Relaxed structures: amorphous Ho0.6Si0.4O1.7 on 4H-SiC

The learned potential PET-MAD made the insulator by melting and quenching. DFT then relaxed each cell, the stacks only partly.

A periodic stack with two interfaces, and hydrogen caps where the channel is cut (C120H24Ho22O75Si135), relaxed in r2SCAN:
376
Lattice="9.2284 5.328 0 -9.2284 5.328 0 0 0 46.5076" pbc="T T T"
Si -4.64 7.954 -0.003
Si 1.561 2.59 0.125
Si -9.184 5.319 0.056
Si -6.139 5.33 0.064
C 4.612 4.44 0.508
C -4.591 4.424 0.59
C -1.531 4.445 0.614
C 1.524 4.411 0.594
C -3.077 7.103 0.558
C -0.008 7.099 0.593
C 3.058 7.088 0.643
C 6.171 7.085 0.561
C -1.528 9.758 0.603
C 0.002 1.765 0.67
C -7.662 4.438 0.671
C -6.126 7.093 0.718
Si -0.004 1.775 2.538
Si -7.683 4.436 2.532
Si -4.606 4.436 2.499
Si -1.538 4.443 2.504
Si 1.533 4.439 2.509
Si 4.615 4.442 2.474
Si -3.075 7.101 2.49
Si -0.004 7.102 2.495
Si 3.073 7.1 2.514
Si 6.158 7.096 2.483
Si -1.539 9.765 2.501
Si -6.145 7.102 2.562
C -1.538 0.888 3.142
C 1.538 0.888 3.142
C -6.152 3.552 3.142
C -3.076 3.552 3.142
C 0 3.552 3.142
C 3.076 3.552 3.142
C 6.152 3.552 3.142
C -4.614 6.216 3.142
C -1.538 6.216 3.142
C 1.538 6.216 3.142
C 4.614 6.216 3.142
C 0 8.88 3.142
Si -1.538 0.888 5.036
Si 1.538 0.888 5.036
Si -6.152 3.552 5.036
Si -3.076 3.552 5.036
Si 0 3.552 5.036
Si 3.076 3.552 5.036
Si 6.152 3.552 5.036
Si -4.614 6.216 5.036
Si -1.538 6.216 5.036
Si 1.538 6.216 5.036
Si 4.614 6.216 5.036
Si 0 8.88 5.036
C -3.076 1.776 5.666
C 0 1.776 5.666
C 3.076 1.776 5.666
C -7.69 4.44 5.666
C -4.614 4.44 5.666
C -1.538 4.44 5.666
C 1.538 4.44 5.666
C 4.614 4.44 5.666
C 7.69 4.44 5.666
C -3.076 7.104 5.666
C 0 7.104 5.666
C 3.076 7.104 5.666
Si -3.076 1.776 7.554
Si 0 1.776 7.554
Si 3.076 1.776 7.554
Si -7.69 4.44 7.554
Si -4.614 4.44 7.554
Si -1.538 4.44 7.554
Si 1.538 4.44 7.554
Si 4.614 4.44 7.554
Si 7.69 4.44 7.554
Si -3.076 7.104 7.554
Si 0 7.104 7.554
Si 3.076 7.104 7.554
C 0 0 8.178
C -4.614 2.664 8.178
C -1.538 2.664 8.178
C 1.538 2.664 8.178
C 4.614 2.664 8.178
C -6.152 5.328 8.178
C -3.076 5.328 8.178
C 0 5.328 8.178
C 3.076 5.328 8.178
C 6.152 5.328 8.178
C -1.538 7.992 8.178
C 1.538 7.992 8.178
Si 0 0 10.071
Si -4.614 2.664 10.071
Si -1.538 2.664 10.071
Si 1.538 2.664 10.071
Si 4.614 2.664 10.071
Si -6.152 5.328 10.071
Si -3.076 5.328 10.071
Si 0 5.328 10.071
Si 3.076 5.328 10.071
Si 6.152 5.328 10.071
Si -1.538 7.992 10.071
Si 1.538 7.992 10.071
C -3.076 1.776 10.702
C 0 1.776 10.702
C 3.076 1.776 10.702
C -7.69 4.44 10.702
C -4.614 4.44 10.702
C -1.538 4.44 10.702
C 1.538 4.44 10.702
C 4.614 4.44 10.702
C 7.69 4.44 10.702
C -3.076 7.104 10.702
C 0 7.104 10.702
C 3.076 7.104 10.702
H -3.076 1.776 11.772
H 0 1.776 11.772
H 3.076 1.776 11.772
H -7.69 4.44 11.772
H -4.614 4.44 11.772
H -1.538 4.44 11.772
H 1.538 4.44 11.772
H 4.614 4.44 11.772
H 7.69 4.44 11.772
H -3.076 7.104 11.772
H 0 7.104 11.772
H 3.076 7.104 11.772
H -3.076 1.776 15.632
H 0 1.776 15.632
H 3.076 1.776 15.632
H -7.69 4.44 15.632
H -4.614 4.44 15.632
H -1.538 4.44 15.632
H 1.538 4.44 15.632
H 4.614 4.44 15.632
H 7.69 4.44 15.632
H -3.076 7.104 15.632
H 0 7.104 15.632
H 3.076 7.104 15.632
C -3.076 1.776 16.702
C 0 1.776 16.702
C 3.076 1.776 16.702
C -7.69 4.44 16.702
C -4.614 4.44 16.702
C -1.538 4.44 16.702
C 1.538 4.44 16.702
C 4.614 4.44 16.702
C 7.69 4.44 16.702
C -3.076 7.104 16.702
C 0 7.104 16.702
C 3.076 7.104 16.702
Si 0 0 17.333
Si -4.614 2.664 17.333
Si -1.538 2.664 17.333
Si 1.538 2.664 17.333
Si 4.614 2.664 17.333
Si -6.152 5.328 17.333
Si -3.076 5.328 17.333
Si 0 5.328 17.333
Si 3.076 5.328 17.333
Si 6.152 5.328 17.333
Si -1.538 7.992 17.333
Si 1.538 7.992 17.333
C 0 0 19.227
C -4.614 2.664 19.227
C -1.538 2.664 19.227
C 1.538 2.664 19.227
C 4.614 2.664 19.227
C -6.152 5.328 19.227
C -3.076 5.328 19.227
C 0 5.328 19.227
C 3.076 5.328 19.227
C 6.152 5.328 19.227
C -1.538 7.992 19.227
C 1.538 7.992 19.227
Si -3.076 1.776 19.85
Si 0 1.776 19.85
Si 3.076 1.776 19.85
Si -7.69 4.44 19.85
Si -4.614 4.44 19.85
Si -1.538 4.44 19.85
Si 1.538 4.44 19.85
Si 4.614 4.44 19.85
Si 7.69 4.44 19.85
Si -3.076 7.104 19.85
Si 0 7.104 19.85
Si 3.076 7.104 19.85
C -3.076 1.776 21.738
C 0 1.776 21.738
C 3.076 1.776 21.738
C -7.69 4.44 21.738
C -4.614 4.44 21.738
C -1.538 4.44 21.738
C 1.538 4.44 21.738
C 4.614 4.44 21.738
C 7.69 4.44 21.738
C -3.076 7.104 21.738
C 0 7.104 21.738
C 3.076 7.104 21.738
Si -1.538 0.888 22.369
Si 1.538 0.888 22.369
Si -6.152 3.552 22.369
Si -3.076 3.552 22.369
Si 0 3.552 22.369
Si 3.076 3.552 22.369
Si 6.152 3.552 22.369
Si -4.614 6.216 22.369
Si -1.538 6.216 22.369
Si 1.538 6.216 22.369
Si 4.614 6.216 22.369
Si 0 8.88 22.369
C -1.538 0.888 24.262
C 1.538 0.888 24.262
C -6.152 3.552 24.262
C -3.076 3.552 24.262
C 0 3.552 24.262
C 3.076 3.552 24.262
C 6.152 3.552 24.262
C -4.614 6.216 24.262
C -1.538 6.216 24.262
C 1.538 6.216 24.262
C 4.614 6.216 24.262
C 0 8.88 24.262
Si -3.074 1.78 24.883
Si 0.008 1.776 24.93
Si -7.697 4.446 24.918
Si -4.616 4.436 24.896
Si -1.532 4.442 24.912
Si 1.529 4.446 24.929
Si 4.612 4.436 24.876
Si 7.693 4.446 24.897
Si -6.151 7.096 24.907
Si -3.075 7.102 24.852
Si -0.001 7.096 24.895
Si 3.067 7.106 24.886
C 4.607 4.432 26.749
C -3.074 7.105 26.7
C -3.073 1.784 26.755
C -4.618 4.431 26.798
C -1.534 4.45 26.808
C 7.687 4.46 26.817
C -6.135 7.085 26.811
C -0.015 7.101 26.782
C 3.046 7.115 26.763
C 1.51 9.783 26.816
C 0.021 1.79 26.858
C 1.52 4.461 26.866
Si -3.08 5.332 27.349
Si -1.547 7.994 27.308
Si 4.602 7.978 27.343
Si 1.595 2.675 27.449
Si 3.083 5.339 27.388
Si 6.133 5.343 27.363
Si -4.593 7.988 27.354
Si 1.495 8.003 27.424
Si -0.013 0.018 27.497
Si -1.548 2.677 27.459
Si -6.162 5.297 27.487
Si -0.038 5.364 27.551
O 3.322 5.424 29.021
O 5.959 5.46 28.999
O -3.094 5.568 28.99
O 4.52 7.759 29.014
O -4.339 7.917 28.997
O -1.696 7.886 28.987
O 1.371 7.999 29.047
O -1.575 2.707 29.06
O 1.855 2.746 29.071
O -6.159 5.128 29.089
O 9.077 5.333 29.154
O -0.148 5.488 29.199
Si 4.643 6.177 29.627
Si -3.059 7.098 29.576
Ho 2.935 8.842 30.478
Ho -0.1 7.443 30.642
Si 2.084 2.574 30.667
Ho -0.704 3.73 30.664
Si 0.036 0.224 30.759
O 0.693 1.732 31.031
O -2.744 7.008 31.131
O 4.642 6.383 31.177
O 1.618 4.068 31.252
O 0.98 9.639 31.316
O 3.346 1.967 31.374
O 1.881 6.829 31.423
O 8.069 5.5 31.843
O -4.88 4.138 32.028
Si 1.587 5.442 32.167
O -1.893 3.372 32.264
O -0.152 5.582 32.287
Ho -4.384 6.176 32.411
Ho -3.658 2.387 32.524
O -0.489 7.906 33.128
O 2.202 5.151 33.6
Si -0.904 6.406 33.596
Ho -0.196 10.017 33.608
O -2.522 6.202 33.809
O 4.791 6.977 34.355
O -5.198 6.5 34.52
O -7.82 5.886 34.933
O 7.396 4.52 34.963
O -0.289 5.862 34.995
Ho 1.494 4.868 35.516
Si -6.515 6.616 35.526
Ho -3.44 6.203 35.787
Si 4.585 6.727 35.865
O 2.553 2.896 36.062
Si 6.573 4.317 36.299
O 5.187 5.291 36.408
O 2.988 6.511 36.385
O -3.459 8.194 36.515
O -4.251 2.757 36.695
O -5.819 5.938 36.917
O -2.813 4.899 37.514
O 7.384 4.585 37.645
Si -3.185 3.31 37.803
Ho 3.933 3.541 37.805
O 1.527 5.186 37.888
O -1.982 2.31 38.023
Si 2.633 6.355 38.024
Ho -6.438 4.559 38.487
O 2.154 7.712 38.749
O 3.915 5.774 38.849
O -4.137 3.568 39.143
Ho 8.122 5.883 39.069
O 0.813 10.107 39.239
O 2.59 3.25 39.484
O -3.782 7.729 39.475
Ho -2.867 5.571 39.773
O -0.758 6.124 39.764
Ho 0.745 4.499 39.976
O -0.194 2.572 40.219
O -5.536 5.546 40.231
Ho 0.325 8.178 40.273
Ho 4.6 7.18 40.549
O -1.631 9.257 40.471
O -2.504 1.509 40.846
Si -2.934 8.361 40.771
Ho 3.551 2.301 41.026
O 2.528 8.729 41.425
Si -1.195 2.266 41.464
O 5.172 3.818 41.631
Si -5.695 4.667 41.646
O -2.702 6.948 41.61
O -4.228 4.011 41.868
O 0.967 5.228 42.102
O -1.472 3.71 42.215
O 3.965 6.345 42.371
O -0.452 1.312 42.532
O -0.023 8.025 42.455
O -6.036 5.951 42.625
O 2.743 2.95 42.952
Ho 2.047 6.974 43.222
Ho -1.301 6.455 43.336
Ho 0.488 3.521 43.541
Ho -0.956 9.924 43.491
Ho 4.449 4.62 43.58
Ho -3.193 3.445 43.749
Si -6.194 6.991 44.1
O 6.275 5.183 44.715
O 4.358 2.526 44.807
O -2.927 5.317 44.769
O -0.001 5.314 44.791
O 2.869 5.387 44.819
O -1.558 8.035 44.781
O -1.384 2.783 44.859
O 4.538 7.881 44.877
O 1.522 8.059 44.906
O 1.692 2.344 44.979
O -9.094 5.338 44.964
O -6.088 5.573 44.957
Si -3.052 5.323 46.445
Si 6.2 5.312 46.4
Si -1.53 8 46.447
Si -1.496 2.668 46.495
Si -0.005 5.327 46.472
Si 3.022 5.347 46.467
Si 1.54 8.011 46.502
Si 4.583 7.951 46.499

A periodic stack with two interfaces, and hydrogen caps where the channel is cut (C120H24Ho22O75Si135), relaxed in r2SCAN:
376
Lattice="9.2284 5.328 0 -9.2284 5.328 0 0 0 45.4479" pbc="T T T"
Si -3.098 5.318 0.002
Si 4.588 7.938 0.002
Si 3.058 5.302 0.071
Si 6.144 5.33 0.064
Si -4.639 7.968 0.063
C -0.006 1.766 0.599
C -4.622 4.398 0.581
C -1.565 4.43 0.614
C 1.53 4.424 0.63
C 4.61 4.423 0.647
C -6.166 7.083 0.616
C -0.046 7.089 0.613
C 3.032 7.09 0.617
C -1.547 9.745 0.552
C 1.512 9.761 0.599
C -3.103 7.091 0.661
C 6.139 7.094 0.654
Si -3.077 1.778 2.524
Si 0.004 1.772 2.492
Si -4.614 4.428 2.495
Si -1.544 4.438 2.502
Si 1.536 4.437 2.513
Si 4.614 4.435 2.536
Si -6.157 7.097 2.505
Si -3.077 7.1 2.53
Si -0.011 7.103 2.5
Si 3.064 7.104 2.511
Si -1.534 9.762 2.494
Si 1.531 9.77 2.49
C -1.538 0.888 3.142
C 1.538 0.888 3.142
C -6.152 3.552 3.142
C -3.076 3.552 3.142
C 0 3.552 3.142
C 3.076 3.552 3.142
C 6.152 3.552 3.142
C -4.614 6.216 3.142
C -1.538 6.216 3.142
C 1.538 6.216 3.142
C 4.614 6.216 3.142
C 0 8.88 3.142
Si -1.538 0.888 5.036
Si 1.538 0.888 5.036
Si -6.152 3.552 5.036
Si -3.076 3.552 5.036
Si 0 3.552 5.036
Si 3.076 3.552 5.036
Si 6.152 3.552 5.036
Si -4.614 6.216 5.036
Si -1.538 6.216 5.036
Si 1.538 6.216 5.036
Si 4.614 6.216 5.036
Si 0 8.88 5.036
C -3.076 1.776 5.666
C 0 1.776 5.666
C 3.076 1.776 5.666
C -7.69 4.44 5.666
C -4.614 4.44 5.666
C -1.538 4.44 5.666
C 1.538 4.44 5.666
C 4.614 4.44 5.666
C 7.69 4.44 5.666
C -3.076 7.104 5.666
C 0 7.104 5.666
C 3.076 7.104 5.666
Si -3.076 1.776 7.554
Si 0 1.776 7.554
Si 3.076 1.776 7.554
Si -7.69 4.44 7.554
Si -4.614 4.44 7.554
Si -1.538 4.44 7.554
Si 1.538 4.44 7.554
Si 4.614 4.44 7.554
Si 7.69 4.44 7.554
Si -3.076 7.104 7.554
Si 0 7.104 7.554
Si 3.076 7.104 7.554
C 0 0 8.178
C -4.614 2.664 8.178
C -1.538 2.664 8.178
C 1.538 2.664 8.178
C 4.614 2.664 8.178
C -6.152 5.328 8.178
C -3.076 5.328 8.178
C 0 5.328 8.178
C 3.076 5.328 8.178
C 6.152 5.328 8.178
C -1.538 7.992 8.178
C 1.538 7.992 8.178
Si 0 0 10.071
Si -4.614 2.664 10.071
Si -1.538 2.664 10.071
Si 1.538 2.664 10.071
Si 4.614 2.664 10.071
Si -6.152 5.328 10.071
Si -3.076 5.328 10.071
Si 0 5.328 10.071
Si 3.076 5.328 10.071
Si 6.152 5.328 10.071
Si -1.538 7.992 10.071
Si 1.538 7.992 10.071
C -3.076 1.776 10.702
C 0 1.776 10.702
C 3.076 1.776 10.702
C -7.69 4.44 10.702
C -4.614 4.44 10.702
C -1.538 4.44 10.702
C 1.538 4.44 10.702
C 4.614 4.44 10.702
C 7.69 4.44 10.702
C -3.076 7.104 10.702
C 0 7.104 10.702
C 3.076 7.104 10.702
H -3.076 1.776 11.772
H 0 1.776 11.772
H 3.076 1.776 11.772
H -7.69 4.44 11.772
H -4.614 4.44 11.772
H -1.538 4.44 11.772
H 1.538 4.44 11.772
H 4.614 4.44 11.772
H 7.69 4.44 11.772
H -3.076 7.104 11.772
H 0 7.104 11.772
H 3.076 7.104 11.772
H -3.076 1.776 15.632
H 0 1.776 15.632
H 3.076 1.776 15.632
H -7.69 4.44 15.632
H -4.614 4.44 15.632
H -1.538 4.44 15.632
H 1.538 4.44 15.632
H 4.614 4.44 15.632
H 7.69 4.44 15.632
H -3.076 7.104 15.632
H 0 7.104 15.632
H 3.076 7.104 15.632
C -3.076 1.776 16.702
C 0 1.776 16.702
C 3.076 1.776 16.702
C -7.69 4.44 16.702
C -4.614 4.44 16.702
C -1.538 4.44 16.702
C 1.538 4.44 16.702
C 4.614 4.44 16.702
C 7.69 4.44 16.702
C -3.076 7.104 16.702
C 0 7.104 16.702
C 3.076 7.104 16.702
Si 0 0 17.333
Si -4.614 2.664 17.333
Si -1.538 2.664 17.333
Si 1.538 2.664 17.333
Si 4.614 2.664 17.333
Si -6.152 5.328 17.333
Si -3.076 5.328 17.333
Si 0 5.328 17.333
Si 3.076 5.328 17.333
Si 6.152 5.328 17.333
Si -1.538 7.992 17.333
Si 1.538 7.992 17.333
C 0 0 19.227
C -4.614 2.664 19.227
C -1.538 2.664 19.227
C 1.538 2.664 19.227
C 4.614 2.664 19.227
C -6.152 5.328 19.227
C -3.076 5.328 19.227
C 0 5.328 19.227
C 3.076 5.328 19.227
C 6.152 5.328 19.227
C -1.538 7.992 19.227
C 1.538 7.992 19.227
Si -3.076 1.776 19.85
Si 0 1.776 19.85
Si 3.076 1.776 19.85
Si -7.69 4.44 19.85
Si -4.614 4.44 19.85
Si -1.538 4.44 19.85
Si 1.538 4.44 19.85
Si 4.614 4.44 19.85
Si 7.69 4.44 19.85
Si -3.076 7.104 19.85
Si 0 7.104 19.85
Si 3.076 7.104 19.85
C -3.076 1.776 21.738
C 0 1.776 21.738
C 3.076 1.776 21.738
C -7.69 4.44 21.738
C -4.614 4.44 21.738
C -1.538 4.44 21.738
C 1.538 4.44 21.738
C 4.614 4.44 21.738
C 7.69 4.44 21.738
C -3.076 7.104 21.738
C 0 7.104 21.738
C 3.076 7.104 21.738
Si -1.538 0.888 22.369
Si 1.538 0.888 22.369
Si -6.152 3.552 22.369
Si -3.076 3.552 22.369
Si 0 3.552 22.369
Si 3.076 3.552 22.369
Si 6.152 3.552 22.369
Si -4.614 6.216 22.369
Si -1.538 6.216 22.369
Si 1.538 6.216 22.369
Si 4.614 6.216 22.369
Si 0 8.88 22.369
C -1.538 0.888 24.262
C 1.538 0.888 24.262
C -6.152 3.552 24.262
C -3.076 3.552 24.262
C 0 3.552 24.262
C 3.076 3.552 24.262
C 6.152 3.552 24.262
C -4.614 6.216 24.262
C -1.538 6.216 24.262
C 1.538 6.216 24.262
C 4.614 6.216 24.262
C 0 8.88 24.262
Si 1.541 4.447 24.844
Si -3.076 1.782 24.92
Si 0 1.764 24.898
Si -7.685 4.437 24.908
Si -4.618 4.443 24.917
Si -1.541 4.436 24.898
Si 4.62 4.441 24.891
Si 7.692 4.448 24.89
Si -6.142 7.104 24.893
Si -3.076 7.103 24.855
Si 0.004 7.109 24.881
Si 3.09 7.11 24.924
C 1.551 4.47 26.705
C -3.059 7.106 26.714
C -3.06 1.804 26.809
C 0.028 1.756 26.802
C 3.112 1.802 26.809
C -7.667 4.434 26.792
C -1.53 4.439 26.817
C 4.639 4.444 26.782
C -4.615 4.478 26.844
C 7.695 4.459 26.775
C 0.01 7.123 26.773
C 3.119 7.12 26.858
Si 1.557 2.692 27.263
Si 0.007 5.352 27.323
Si -1.547 8.015 27.298
Si 3.115 5.326 27.353
Si -3.058 5.361 27.37
Si -4.541 8.011 27.41
Si 0.019 10.607 27.448
Si -1.505 2.643 27.486
Si -4.563 2.712 27.524
Si -6.182 5.359 27.474
Si 6.164 5.355 27.452
Si 1.56 7.995 27.477
O 1.564 2.926 28.951
O 2.951 5.095 29.018
O 0.2 5.264 28.992
O -4.252 7.955 29.048
O -1.693 7.954 28.958
O -1.427 2.562 29.092
O 6.107 5.382 29.051
O -6.268 5.485 29.126
O -3.056 5.577 29.068
O 1.478 7.944 29.078
O 0.061 10.46 29.077
O -4.429 2.913 29.166
Si 1.52 4.501 29.524
Si -2.775 7.033 29.882
Ho 1.051 1.275 30.389
Ho 6.333 6.97 30.44
Ho -4.714 4.761 30.487
Ho 0 8.509 30.488
Ho 4.019 3.451 31.04
O -1.487 6.849 31.014
O 1.528 4.339 31.097
O -3.843 6.925 31.148
O -0.89 1.193 31.469
O -3.037 3.703 31.59
O 4.799 5.449 31.607
O 2.647 1.882 31.744
O -8.19 4.829 31.952
Ho -0.096 5.455 32.101
O 0.889 7.305 32.154
O -1.378 9.384 32.312
Si 8.767 5.38 32.557
O 3.978 7.684 32.552
Si -3.331 4.331 33.047
O -4.841 5.025 32.99
Si 4.28 6.162 32.964
Ho -2.489 7.642 33.102
O 4.708 3.164 33.172
Ho 2.175 8.596 33.269
O -2.142 5.395 33.37
O 2.862 5.554 33.625
Ho -5.921 6.952 33.779
O -0.311 0.784 33.973
O 0.425 4.489 34.003
O 5.337 5.918 34.19
O -3.166 3.306 34.351
Si 1.852 4.83 34.701
O -1.086 7.16 34.84
O 0.835 8.881 34.922
O -2.01 9.451 35.101
O 2.643 3.497 35.228
Ho 4.908 4.058 35.335
Ho 7.269 6.363 35.304
O -4.096 7.199 35.297
O 3.483 8.399 35.34
Si -0.667 8.588 35.484
Si -4.219 3.396 35.629
Ho -1.002 5.143 35.701
O 1.404 5.852 35.883
O -6.303 6.134 35.99
O -3.918 4.848 36.284
Si -4.748 6.272 36.489
O -3.468 2.327 36.602
Ho 1.87 7.74 36.797
O -0.328 3.443 36.869
O -0.705 0.7 36.985
Ho 1.123 1.784 37.07
O 5.567 5.167 37.099
O -0.297 8.546 37.069
Si 5.177 6.585 37.734
O -1.133 5.925 37.809
O -4.518 6.847 37.961
O 3.626 6.898 37.989
Ho -0.781 10.042 38.642
O -7.863 5.442 38.693
O 1.127 7.113 38.765
Ho -0.743 3.949 39.044
Si -0.445 6.886 38.962
O -2.931 4.254 39.149
O 6.042 6.866 39.074
O 0.9 2.507 39.22
O -1.532 8.062 39.328
Ho -3.143 6.408 39.58
Si 1.2 1.1 40.012
Si -3.282 2.929 40.06
O -0.718 5.866 40.26
Ho 3.017 6.853 40.267
O -4.738 3.087 40.639
O -0.114 0.368 40.734
O -1.87 2.722 40.846
O -6.921 6.638 41.157
O 1.597 8.069 41.233
O 1.982 5.097 41.322
O 4.701 5.873 41.639
O -3.458 7.093 41.584
Ho 0.491 6.425 42.203
Ho 2.832 3.322 42.27
Ho -1.56 1.145 42.412
Ho -7.581 4.511 42.474
Si 4.591 6.105 43.194
Si -3.233 7.067 43.162
O 9.161 5.342 43.703
O -1.849 7.817 43.73
O -1.586 2.589 43.831
O 1.629 2.723 43.795
O -6.155 5.247 43.801
O 0.006 5.274 43.845
O 3.314 5.253 43.834
O 6.017 5.448 43.813
O -3.177 5.576 43.813
O 4.545 7.613 43.806
O -4.526 7.936 43.806
O 1.333 8.004 43.792
Si -0.008 0.004 45.371
Si -1.549 2.659 45.435
Si 1.529 2.656 45.409
Si -6.162 5.298 45.4
Si -0.02 5.3 45.434
Si -1.584 7.946 45.414
Si 1.472 7.981 45.412
